Relaxed structures from a DFT study of interstitial H in amorphous In-Ga-Zn oxide (In:Ga:Zn = 1:1:2)

They can include metastable forms and reference structures, such as a clean host or a free molecule. Learned potentials proposed many of the starting structures, and made any amorphous part.

A periodic cell (Ga18HIn18O90Zn36, charge +1), relaxed in r2SCAN:
163
Lattice="12.6079 0 0 0 12.6079 0 0 0 12.6079" pbc="T T T"
O 3.307 12.007 0.037
O 9.859 0.113 0.11
Zn 7.819 3.625 0.134
O 1.695 6.193 0.085
O 10.979 9.647 0.179
O 5.125 9.825 0.151
Zn 5.357 11.976 0.238
O 11.632 6.858 0.303
O 8.189 9.301 0.335
O 1.503 10.019 0.417
In 9.784 7.835 0.635
O 2.524 3.24 0.84
O 7.253 11.951 0.787
Zn 11.69 0.411 0.931
O 7.693 5.502 0.932
In 2.549 1.069 0.995
Ga 6.182 6.488 0.981
Ga 12.478 9.855 1.247
Zn 3.427 10.201 1.24
Zn 3.024 6.777 1.299
Ga 8.484 0.629 1.35
Ga 10.759 3.837 1.44
Ga 0.315 6.275 1.44
Zn 6.737 10.005 1.438
O 12.54 4.46 1.461
O 8.04 2.369 1.582
O 4.545 1.494 1.705
O 4.61 5.782 1.744
O 11.309 2.112 1.808
In 4.571 3.628 1.813
O 12.111 11.448 2.077
O 6.26 7.891 2.195
O 3.331 8.448 2.346
O 12.517 8.528 2.515
O 9.586 8.033 2.643
O 4.593 11.243 2.576
In 1.053 3.211 2.71
O 9.897 4.826 2.669
O 1.432 1.16 2.787
Zn 8.007 4.925 2.797
O 1.612 6.335 2.798
O 9.384 0.169 2.893
Ga 4.842 0.388 3.168
O 6.21 3.875 3.266
Ga 4.75 7.688 3.305
O 7.323 10.262 3.342
Zn 7.318 2.232 3.439
Zn 1.627 8.279 3.42
O 3.031 3.614 3.534
In 7.775 8.274 3.736
O 6.537 0.537 3.827
In 10.556 1.72 3.756
Ga 10.992 8.309 3.789
Ga 12.182 11.276 3.901
Zn 8.136 11.893 4.019
O 12.068 3.382 4.145
Zn 2.604 5.383 4.198
Zn 5.526 10.584 4.154
Zn 10.899 5.013 4.256
O 7.524 6.206 4.283
O 8.876 2.748 4.444
Ga 1.732 0.45 4.518
O 3.623 0.629 4.544
O 11.682 6.766 4.474
O 1.347 11.238 4.537
O 4.292 6.384 4.633
O 11.839 0.302 4.656
O 5.433 8.735 4.681
O 11.234 9.912 4.691
In 5.902 4.963 5.037
Zn 3.543 2.474 5.196
O 1.795 8.312 5.308
O 9.191 8.278 5.299
O 1.594 1.904 5.805
O 1.413 5.017 5.781
O 8.952 11.762 5.809
In 0.466 6.884 5.999
O 5.702 11.511 6.031
In 12.592 3.255 6.126
O 10.189 4.833 6.09
In 8.805 6.398 6.055
Zn 9.809 9.959 6.132
Zn 1.857 10.13 6.121
O 4.557 3.82 6.19
Zn 10.738 12.595 6.253
In 4.424 7.944 6.379
O 10.772 1.932 6.515
In 8.838 3.118 6.479
H 5.819 10.669 6.499
O 7.262 4.891 6.691
Zn 7.464 12.583 6.821
O 3.75 9.87 6.864
O 7.271 1.831 7.022
Zn 3.073 4.891 6.959
Ga 4.097 12.01 7.062
O 4.139 1.261 7.222
O 2.174 12.009 7.249
O 6.342 7.831 7.396
Zn 5.565 2.532 7.511
O 3.132 6.758 7.526
O 11.803 6.975 7.607
O 11.127 11.354 7.714
In 2.167 1.523 7.927
O 9.275 9.445 7.992
O 12.162 3.772 8.079
Zn 7.299 9.302 8.136
O 1.217 9.573 8.089
Zn 10.629 5.122 8.162
O 9.022 6.52 8.185
O 2.46 3.684 8.343
O 7.548 11.3 8.339
O 9.366 3.443 8.532
In 6.961 6.071 8.466
In 10.944 1.919 8.631
Zn 10.279 7.933 8.633
Zn 0.488 7.953 8.725
In 0.417 11.486 8.694
O 0.313 1.005 8.817
Ga 9.47 11.254 8.79
O 4.597 11.517 8.826
In 3.178 9.931 8.92
O 9.548 0.448 9.24
Zn 0.901 4.561 9.181
O 5.142 5.754 9.346
O 5.686 2.928 9.471
Zn 7.764 3.173 9.525
In 3.248 6.532 9.65
Zn 3.773 3.238 9.776
O 1.153 6.421 9.78
Zn 6.318 11.516 9.779
O 11.633 8.368 10.022
O 2.713 1.639 10.146
O 2.244 11.368 10.141
O 11.009 5.326 10.185
O 6.515 9.423 10.152
O 7.448 5.042 10.347
O 3.709 8.472 10.295
Zn 3.747 0.034 10.378
O 9.475 10.464 10.555
Zn 0.727 1.616 10.739
O 12.39 11.186 10.739
O 11.255 2.073 10.756
O 3.475 4.794 10.998
Ga 5.604 5.084 11.037
Zn 9.168 5.581 11.027
Zn 8.151 8.924 10.981
Ga 11.194 9.864 10.967
O 5.589 0.157 11.066
Zn 9.5 1.078 11.069
O 0.68 3.75 11.089
Zn 12.158 6.739 11.057
Ga 11.387 3.825 11.184
Zn 6.043 1.999 11.261
O 7.984 2.281 11.255
O 9.265 7.437 11.271
Ga 5.243 8.682 11.32
Ga 1.428 11.408 11.791
O 5.608 6.901 11.878
Ga 2.043 4.459 12.141
O 0.802 0.524 12.419
O 5.689 3.708 12.358
O 10.019 4.148 12.392
Zn 9.093 10.961 12.601

A periodic cell (Ga18HIn18O90Zn36, charge +1), relaxed in HSE06:
163
Lattice="12.6079 0 0 0 12.6079 0 0 0 12.6079" pbc="T T T"
O 3.313 12.023 0.048
O 9.852 0.135 0.108
Zn 7.765 3.601 0.145
O 1.729 6.149 0.082
O 11.015 9.665 0.171
O 5.136 9.824 0.151
Zn 5.357 11.977 0.216
O 11.679 6.886 0.316
O 8.23 9.323 0.362
O 1.516 10.044 0.428
In 9.841 7.876 0.653
O 2.534 3.219 0.82
O 7.247 11.956 0.784
Zn 11.692 0.422 0.929
O 7.654 5.46 0.944
In 2.55 1.071 0.999
Ga 6.163 6.464 0.999
Zn 3.442 10.205 1.249
Ga 8.476 0.627 1.349
Zn 3.029 6.771 1.313
Ga 12.496 9.894 1.255
Ga 10.748 3.823 1.44
Ga 0.347 6.21 1.399
Zn 6.756 10.021 1.434
O 12.54 4.42 1.458
O 8.028 2.358 1.591
O 4.532 1.498 1.723
O 4.595 5.74 1.726
O 11.294 2.107 1.824
In 4.557 3.614 1.815
O 12.108 11.474 2.086
O 6.248 7.86 2.215
O 3.336 8.438 2.356
O 9.601 8.031 2.649
O 12.515 8.623 2.56
O 4.581 11.24 2.6
In 1.031 3.186 2.718
O 9.893 4.806 2.667
O 1.437 1.156 2.786
Zn 8.002 4.908 2.8
O 1.583 6.354 2.786
O 9.367 0.165 2.887
Ga 4.837 0.383 3.17
O 6.184 3.849 3.282
Ga 4.748 7.703 3.333
O 7.316 10.235 3.346
Zn 1.622 8.289 3.419
Zn 7.31 2.216 3.453
O 2.989 3.625 3.512
In 7.785 8.252 3.712
O 6.528 0.515 3.826
In 10.539 1.707 3.751
Ga 11.014 8.332 3.776
Ga 12.163 11.28 3.908
Zn 8.133 11.876 4.013
O 12.065 3.377 4.155
Zn 2.593 5.399 4.18
Zn 5.53 10.579 4.165
Zn 10.889 5.01 4.254
O 7.513 6.192 4.275
O 8.878 2.728 4.449
Ga 1.742 0.444 4.516
O 3.619 0.647 4.536
O 11.648 6.777 4.474
O 4.293 6.381 4.628
O 1.321 11.25 4.56
O 11.802 0.302 4.654
O 5.412 8.738 4.707
O 11.193 9.928 4.693
In 5.891 4.962 5.028
Zn 3.515 2.495 5.163
O 1.741 8.311 5.312
O 9.12 8.271 5.315
O 1.585 1.895 5.802
O 1.405 5.027 5.768
O 8.94 11.763 5.81
In 0.438 6.872 5.974
O 5.677 11.505 6.048
In 12.591 3.238 6.124
O 10.152 4.84 6.078
In 8.772 6.392 6.051
Zn 9.757 9.952 6.112
Zn 1.852 10.116 6.136
O 4.545 3.816 6.163
Zn 10.729 12.589 6.262
In 4.456 7.946 6.414
O 10.775 1.932 6.527
In 8.847 3.109 6.473
H 5.789 10.663 6.506
O 7.235 4.907 6.688
Zn 7.46 12.579 6.833
Zn 3.066 4.895 6.944
O 3.739 9.847 6.89
O 7.276 1.834 6.991
Ga 4.092 12.009 7.088
O 4.138 1.25 7.247
O 2.18 12.009 7.262
O 6.352 7.837 7.422
Zn 5.569 2.528 7.477
O 3.177 6.749 7.529
O 11.822 6.983 7.598
O 11.141 11.382 7.742
In 2.171 1.525 7.919
O 9.293 9.461 7.992
O 12.16 3.781 8.058
O 1.217 9.589 8.115
Zn 10.609 5.112 8.157
O 9.017 6.526 8.173
Zn 7.324 9.302 8.154
O 2.452 3.681 8.319
O 7.563 11.304 8.353
O 9.367 3.436 8.516
In 6.965 6.072 8.466
In 10.95 1.919 8.628
Zn 10.3 7.937 8.583
Zn 0.491 7.957 8.729
In 0.427 11.5 8.7
O 0.325 1.014 8.808
Ga 9.485 11.264 8.797
O 4.599 11.491 8.833
In 3.169 9.93 8.933
O 9.556 0.458 9.242
Zn 0.901 4.569 9.166
O 5.696 2.94 9.438
O 5.162 5.781 9.364
Zn 7.772 3.198 9.526
In 3.263 6.537 9.644
Zn 3.782 3.248 9.738
O 1.176 6.428 9.772
Zn 6.318 11.488 9.785
O 11.625 8.368 10.017
O 2.726 1.645 10.123
O 2.258 11.371 10.149
O 11.015 5.327 10.184
O 6.542 9.406 10.178
O 7.458 5.058 10.346
O 3.726 8.47 10.288
Zn 3.755 0.042 10.357
O 9.497 10.465 10.558
Zn 0.743 1.624 10.728
O 11.264 2.086 10.737
O 12.416 11.178 10.733
O 3.484 4.792 10.966
Ga 5.616 5.093 11.039
Zn 12.148 6.746 11.045
Zn 8.18 8.923 11.019
Ga 11.216 9.868 10.958
O 5.592 0.158 11.052
Zn 9.506 1.104 11.065
O 0.691 3.751 11.077
Zn 9.174 5.577 11.069
Zn 6.045 2.003 11.212
O 7.982 2.293 11.248
Ga 11.402 3.83 11.175
O 9.274 7.425 11.337
Ga 5.251 8.673 11.325
Ga 1.446 11.42 11.794
O 5.608 6.9 11.897
Ga 2.076 4.43 12.114
O 5.672 3.7 12.332
O 0.813 0.531 12.413
O 10.048 4.146 12.388
Zn 9.12 10.976 12.593

A periodic cell (Ga18HIn18O90Zn36, charge -1), relaxed in r2SCAN:
163
Lattice="12.6079 0 0 0 12.6079 0 0 0 12.6079" pbc="T T T"
O 1.635 6.284 0.113
O 3.297 12.039 0.12
O 9.926 0.075 0.183
O 10.97 9.614 0.181
O 5.113 9.967 0.202
Zn 5.337 12.163 0.188
O 11.482 6.812 0.292
Zn 9.324 10.861 0.261
O 1.511 10.042 0.433
O 8.181 9.347 0.45
In 9.484 7.536 0.651
O 2.505 3.289 0.786
O 7.179 12.057 0.81
Zn 11.766 0.398 0.999
In 2.555 1.136 1.014
O 7.831 5.99 0.996
Ga 6.158 6.689 1.082
Ga 12.473 9.823 1.212
Ga 8.447 0.7 1.289
Zn 3.467 10.287 1.333
O 8.094 2.488 1.383
Zn 3.001 6.795 1.363
Ga 10.728 3.813 1.452
O 12.482 4.522 1.459
Ga 0.226 6.359 1.452
Zn 6.701 10.171 1.516
O 4.607 5.792 1.635
O 4.552 1.512 1.705
O 11.41 2.124 1.831
In 4.599 3.662 1.751
O 12.111 11.389 2.109
O 6.144 8.052 2.298
O 12.5 8.43 2.421
O 3.268 8.52 2.399
O 9.525 8.058 2.649
In 0.979 3.249 2.674
O 9.816 4.762 2.668
Zn 7.939 5.038 2.722
O 4.647 11.215 2.73
O 9.376 0.208 2.816
O 1.391 1.184 2.781
O 1.574 6.351 2.791
Ga 4.913 0.388 3.176
O 6.202 3.977 3.221
Zn 7.377 2.393 3.28
O 2.953 3.663 3.448
Ga 4.671 7.861 3.438
Zn 1.588 8.27 3.441
O 7.343 10.337 3.407
O 6.611 0.703 3.74
In 10.603 1.676 3.745
Ga 10.993 8.275 3.689
In 7.73 8.318 3.781
Ga 12.197 11.218 3.939
Zn 8.131 12.001 4.005
O 12.007 3.424 4.158
Zn 2.585 5.419 4.184
Zn 10.675 4.995 4.327
O 7.523 6.194 4.275
O 8.908 2.617 4.438
O 11.588 6.708 4.394
Zn 5.596 10.635 4.407
Ga 1.773 0.449 4.487
O 3.633 0.719 4.478
O 4.192 6.463 4.578
O 1.367 11.248 4.555
O 11.817 0.242 4.667
O 11.196 9.845 4.654
O 5.544 8.736 4.8
Zn 3.511 2.554 5.061
In 5.857 5.076 5.097
O 1.492 8.39 5.303
O 9.014 8.282 5.432
O 1.617 1.894 5.784
O 1.366 5.078 5.77
O 8.981 11.756 5.795
In 0.295 6.881 5.963
O 5.706 11.651 6.012
In 0.069 3.277 6.086
O 4.41 3.889 6.073
O 9.91 4.944 6.11
Zn 9.723 9.938 6.106
Zn 1.903 10.112 6.144
In 8.43 6.479 6.24
Zn 10.733 12.59 6.285
O 10.866 1.935 6.5
In 8.883 2.998 6.452
In 4.712 7.913 6.578
O 7.079 4.09 6.673
O 6.289 6.496 6.766
Zn 7.334 12.348 6.754
Zn 3.043 4.984 6.942
O 3.723 9.77 6.862
Ga 4.25 12.024 7.048
O 4.246 1.3 7.267
O 7.453 1.558 7.35
Zn 5.706 2.553 7.311
O 2.298 12.022 7.275
O 3.198 6.8 7.579
O 11.688 6.995 7.616
H 6.024 8.804 7.749
O 11.16 11.378 7.761
In 2.271 1.551 7.89
O 12.182 3.871 8.007
O 9.229 9.468 8.032
Zn 10.57 5.11 8.06
O 1.206 9.619 8.13
O 2.417 3.74 8.305
Zn 7.27 9.535 8.265
O 8.83 6.359 8.368
O 9.409 3.367 8.523
In 6.802 5.137 8.505
O 7.656 11.461 8.519
In 11.108 2.013 8.612
Zn 10.152 7.902 8.649
Zn 0.432 7.992 8.693
In 0.464 11.526 8.729
O 0.408 1.047 8.808
Ga 9.539 11.298 8.831
In 3.204 9.989 8.891
O 4.646 11.549 8.854
Zn 8.125 1.934 9.123
O 9.683 0.538 9.242
Zn 0.894 4.656 9.164
O 5.645 3.212 9.254
O 5.277 6.057 9.541
Zn 3.767 3.379 9.722
In 3.271 6.627 9.68
O 1.143 6.502 9.774
Zn 6.328 11.658 9.88
O 11.589 8.378 9.991
O 10.976 5.368 10.133
O 2.741 1.758 10.15
O 2.281 11.44 10.159
Zn 3.752 0.131 10.278
O 3.698 8.578 10.336
O 6.514 9.644 10.299
Zn 9.061 5.862 10.444
O 7.451 4.905 10.644
O 9.542 10.578 10.595
Zn 0.798 1.714 10.76
O 11.345 2.125 10.755
O 12.433 11.17 10.764
O 5.531 0.398 11.034
O 8.023 2.022 11.047
Zn 6.066 2.267 11.017
O 3.455 4.897 11.001
Ga 11.208 9.857 10.979
Zn 9.725 0.999 11.145
O 0.648 3.865 11.074
Zn 12.097 6.782 11.066
Zn 8.161 9.14 11.075
Ga 11.336 3.902 11.177
Ga 5.639 5.306 11.206
O 9.217 7.582 11.183
Ga 5.221 8.833 11.369
Ga 1.475 11.438 11.818
O 5.587 7.089 11.991
Ga 2.011 4.561 12.136
Zn 8.001 3.62 12.324
O 0.82 0.561 12.421
O 5.722 3.791 12.361
O 10.002 4.06 12.41

A periodic cell (Ga18HIn18O90Zn36, charge -1), relaxed in HSE06:
163
Lattice="12.6079 0 0 0 12.6079 0 0 0 12.6079" pbc="T T T"
O 1.651 6.244 0.111
O 3.303 12.062 0.13
O 9.92 0.087 0.183
O 11.022 9.631 0.165
O 5.122 9.963 0.203
Zn 5.331 12.175 0.173
O 11.491 6.817 0.325
Zn 9.405 10.853 0.3
O 1.53 10.071 0.443
O 8.226 9.371 0.484
In 9.473 7.511 0.683
O 2.535 3.274 0.758
O 7.15 12.077 0.832
Zn 11.773 0.411 0.999
In 2.56 1.145 1.019
O 7.824 6.001 1.018
Ga 6.146 6.681 1.091
Ga 12.498 9.857 1.218
Ga 8.439 0.696 1.284
Zn 3.485 10.292 1.34
O 8.093 2.481 1.386
Ga 0.245 6.292 1.419
Zn 2.997 6.791 1.37
Ga 10.719 3.793 1.458
O 12.486 4.473 1.454
Zn 6.721 10.19 1.513
O 4.599 5.769 1.604
O 4.541 1.525 1.728
In 4.605 3.657 1.731
O 11.395 2.113 1.86
O 12.101 11.41 2.115
O 6.136 8.026 2.32
O 3.274 8.506 2.405
O 12.505 8.511 2.455
In 0.949 3.215 2.691
O 9.815 4.75 2.667
Zn 7.936 5.031 2.731
O 9.524 8.049 2.667
O 9.356 0.205 2.812
O 1.396 1.174 2.779
O 1.538 6.37 2.78
O 4.623 11.222 2.756
Ga 4.904 0.389 3.184
O 6.189 3.968 3.219
Zn 7.365 2.38 3.283
O 2.905 3.664 3.427
Zn 1.586 8.286 3.436
O 7.326 10.317 3.418
Ga 4.664 7.85 3.454
Ga 11.015 8.297 3.664
O 6.596 0.696 3.754
In 10.576 1.665 3.752
In 7.723 8.305 3.779
Ga 12.175 11.226 3.943
Zn 8.115 11.992 4
O 11.999 3.421 4.17
Zn 2.563 5.421 4.159
Zn 10.676 5.005 4.322
O 7.507 6.185 4.28
O 8.9 2.61 4.446
O 11.564 6.732 4.401
Zn 5.582 10.621 4.42
Ga 1.78 0.443 4.488
O 3.625 0.734 4.48
O 4.19 6.427 4.546
O 11.162 9.857 4.65
O 1.337 11.259 4.574
O 11.778 0.242 4.664
O 5.507 8.726 4.82
Zn 3.48 2.576 5.03
In 5.846 5.074 5.093
O 1.48 8.387 5.304
O 8.921 8.285 5.468
O 1.603 1.891 5.781
O 1.358 5.083 5.759
O 8.965 11.762 5.796
In 0.291 6.877 5.939
O 5.691 11.648 6.023
In 0.064 3.271 6.086
O 4.414 3.877 6.059
O 9.893 4.952 6.102
Zn 9.68 9.937 6.079
In 8.404 6.46 6.239
Zn 1.9 10.101 6.16
Zn 10.72 12.589 6.293
In 8.881 3.005 6.448
O 10.862 1.939 6.505
In 4.732 7.928 6.615
O 7.089 4.109 6.674
O 6.278 6.488 6.766
Zn 7.324 12.352 6.764
Zn 3.042 4.985 6.925
O 3.716 9.761 6.89
Ga 4.245 12.018 7.067
O 4.241 1.286 7.301
O 7.449 1.571 7.339
Zn 5.697 2.546 7.304
O 2.297 12.024 7.282
O 3.232 6.792 7.583
O 11.725 7.003 7.602
H 6.016 8.787 7.806
O 11.174 11.402 7.78
In 2.268 1.553 7.878
O 12.181 3.873 7.993
O 9.245 9.483 8.024
Zn 10.562 5.1 8.051
O 1.21 9.629 8.155
O 2.406 3.738 8.28
Zn 7.29 9.529 8.28
O 8.849 6.373 8.356
O 9.424 3.363 8.505
In 6.782 5.133 8.498
O 7.665 11.461 8.524
In 11.115 2.01 8.603
Zn 10.19 7.914 8.575
Zn 0.447 7.991 8.709
In 0.477 11.538 8.729
O 0.414 1.053 8.795
Ga 9.55 11.303 8.829
In 3.2 9.989 8.909
O 4.649 11.527 8.86
Zn 8.146 1.939 9.107
O 9.687 0.544 9.234
O 5.643 3.225 9.241
Zn 0.892 4.662 9.156
O 5.285 6.063 9.545
Zn 3.759 3.387 9.691
In 3.283 6.629 9.677
O 1.164 6.504 9.776
Zn 6.328 11.633 9.883
O 11.582 8.376 9.986
O 2.745 1.762 10.123
O 10.977 5.365 10.137
Zn 3.765 0.145 10.249
O 2.298 11.446 10.165
O 3.72 8.573 10.331
O 6.545 9.63 10.323
Zn 9.055 5.897 10.412
O 7.458 4.911 10.614
O 9.571 10.582 10.589
Zn 0.807 1.716 10.747
O 11.347 2.128 10.735
O 12.463 11.167 10.753
O 5.538 0.401 11.019
O 8.026 2.025 11.034
Zn 6.073 2.271 10.993
O 3.46 4.895 10.976
Ga 11.233 9.864 10.964
Zn 9.728 1.003 11.136
O 0.648 3.861 11.067
Zn 12.057 6.791 11.069
Zn 8.202 9.161 11.114
Ga 11.338 3.896 11.168
Ga 5.661 5.309 11.198
O 9.217 7.571 11.241
Ga 5.237 8.827 11.372
Ga 1.497 11.455 11.819
O 5.604 7.086 11.995
Ga 2.033 4.536 12.112
Zn 8.012 3.603 12.315
O 5.738 3.796 12.345
O 0.831 0.57 12.418
O 10.018 4.037 12.413

A periodic cell (Ga18In18O90Zn36), relaxed in r2SCAN:
162
Lattice="12.6079 0 0 0 12.6079 0 0 0 12.6079" pbc="T T T"
O 1.6 6.269 0.129
O 5.09 9.855 0.14
O 3.271 11.982 0.107
O 9.893 0.039 0.153
O 10.884 9.58 0.185
Zn 9.15 10.854 0.152
Zn 5.349 11.993 0.23
O 11.481 6.777 0.301
O 8.099 9.254 0.358
O 1.447 9.983 0.428
In 9.52 7.572 0.608
O 2.494 3.274 0.847
O 7.251 11.951 0.795
O 7.829 5.861 0.928
Zn 11.709 0.374 1.005
In 2.534 1.089 1.004
Ga 6.16 6.596 0.961
Ga 12.402 9.769 1.218
Ga 8.474 0.643 1.317
Zn 2.993 6.754 1.339
Zn 3.429 10.218 1.282
O 8.08 2.416 1.439
Ga 10.755 3.814 1.452
O 12.501 4.524 1.526
Ga 0.214 6.379 1.505
Zn 6.672 10.057 1.504
O 4.543 1.495 1.669
O 4.615 5.782 1.675
O 11.344 2.103 1.828
In 4.589 3.637 1.77
O 12.087 11.358 2.091
O 6.184 7.965 2.218
O 12.484 8.366 2.426
O 3.283 8.469 2.37
O 9.525 8.005 2.62
O 4.694 11.187 2.624
In 1.064 3.258 2.713
O 9.839 4.725 2.707
Zn 7.981 5.067 2.723
O 1.388 1.184 2.776
O 1.616 6.31 2.823
O 9.383 0.204 2.864
Ga 4.894 0.362 3.131
O 6.25 3.956 3.188
Zn 7.375 2.333 3.298
Ga 4.709 7.778 3.354
Zn 1.585 8.257 3.425
O 7.341 10.306 3.395
O 3.06 3.618 3.538
O 6.587 0.652 3.728
In 7.735 8.31 3.746
In 10.572 1.715 3.773
Ga 10.914 8.258 3.781
Ga 12.189 11.244 3.916
Zn 8.123 11.974 4.019
O 12.071 3.382 4.161
Zn 2.623 5.383 4.215
Zn 10.863 4.989 4.268
O 7.496 6.241 4.298
O 3.629 0.66 4.448
O 11.67 6.731 4.434
Zn 5.595 10.649 4.384
Ga 1.762 0.451 4.478
O 8.846 2.638 4.5
O 1.359 11.246 4.534
O 4.288 6.41 4.629
O 11.808 0.261 4.66
O 5.48 8.736 4.727
O 11.229 9.866 4.662
In 5.886 4.976 4.995
Zn 3.59 2.443 5.214
O 9.207 8.264 5.282
O 1.678 8.355 5.302
O 1.622 1.866 5.801
O 1.421 5.025 5.793
O 8.929 11.79 5.82
In 0.428 6.877 5.983
O 5.707 11.647 6.015
In 0.056 3.238 6.117
O 10.126 4.88 6.079
In 8.721 6.438 6.108
Zn 9.759 9.975 6.094
Zn 1.883 10.141 6.136
O 4.577 3.832 6.187
Zn 10.701 -0.001 6.261
O 10.811 1.947 6.49
In 8.848 3.134 6.483
In 4.534 7.935 6.454
O 7.254 4.832 6.662
Zn 7.291 12.497 6.771
O 3.746 9.805 6.892
Zn 3.083 4.89 6.986
Ga 4.217 11.974 7.035
O 4.152 1.274 7.182
O 7.327 1.795 7.342
O 2.248 11.964 7.274
O 6.464 7.723 7.39
O 3.166 6.753 7.532
Zn 5.522 2.567 7.593
O 11.771 6.975 7.599
O 11.092 11.413 7.766
In 2.205 1.465 7.929
O 9.252 9.454 7.958
O 12.195 3.789 8.051
Zn 10.679 5.126 8.087
Zn 7.25 9.331 8.106
O 1.177 9.583 8.104
O 2.43 3.662 8.337
O 9.02 6.462 8.26
O 7.541 11.32 8.387
O 9.416 3.42 8.52
In 6.942 5.897 8.49
In 11.016 1.944 8.603
Zn 10.239 7.958 8.646
Zn 0.465 7.95 8.724
In 0.391 11.471 8.736
O 0.328 0.988 8.805
Ga 9.429 11.286 8.783
In 3.148 9.975 8.911
O 4.575 11.55 8.86
O 9.483 0.542 9.21
Zn 7.995 2.22 9.189
Zn 0.9 4.563 9.206
O 5.1 5.745 9.359
O 5.533 2.95 9.52
In 3.228 6.554 9.672
Zn 3.669 3.261 9.846
O 1.132 6.429 9.787
Zn 6.286 11.522 9.81
O 11.623 8.369 10.02
O 6.462 9.453 10.13
O 2.653 1.63 10.184
O 11.018 5.322 10.154
O 2.213 11.378 10.179
O 3.671 8.501 10.283
Zn 3.726 0.047 10.388
O 7.417 5.032 10.404
O 9.46 10.524 10.548
Zn 9.146 5.724 10.57
O 11.278 2.066 10.741
Zn 0.713 1.617 10.766
O 12.351 11.167 10.774
Ga 5.614 5.085 11.038
Zn 8.11 9.025 10.981
Ga 11.139 9.842 10.986
O 5.558 0.198 11.083
Zn 9.618 0.975 11.121
O 8.017 2.13 11.116
O 0.63 3.786 11.121
O 3.417 4.83 11.057
Zn 12.123 6.754 11.094
O 9.236 7.52 11.139
Zn 6.059 2.062 11.204
Ga 11.328 3.832 11.186
Ga 5.204 8.714 11.311
Ga 1.397 11.389 11.83
O 5.562 6.94 11.859
Ga 1.964 4.531 12.188
O 0.783 0.515 12.446
O 5.799 3.759 12.388
O 9.992 4.08 12.416
Zn 7.963 3.631 12.496
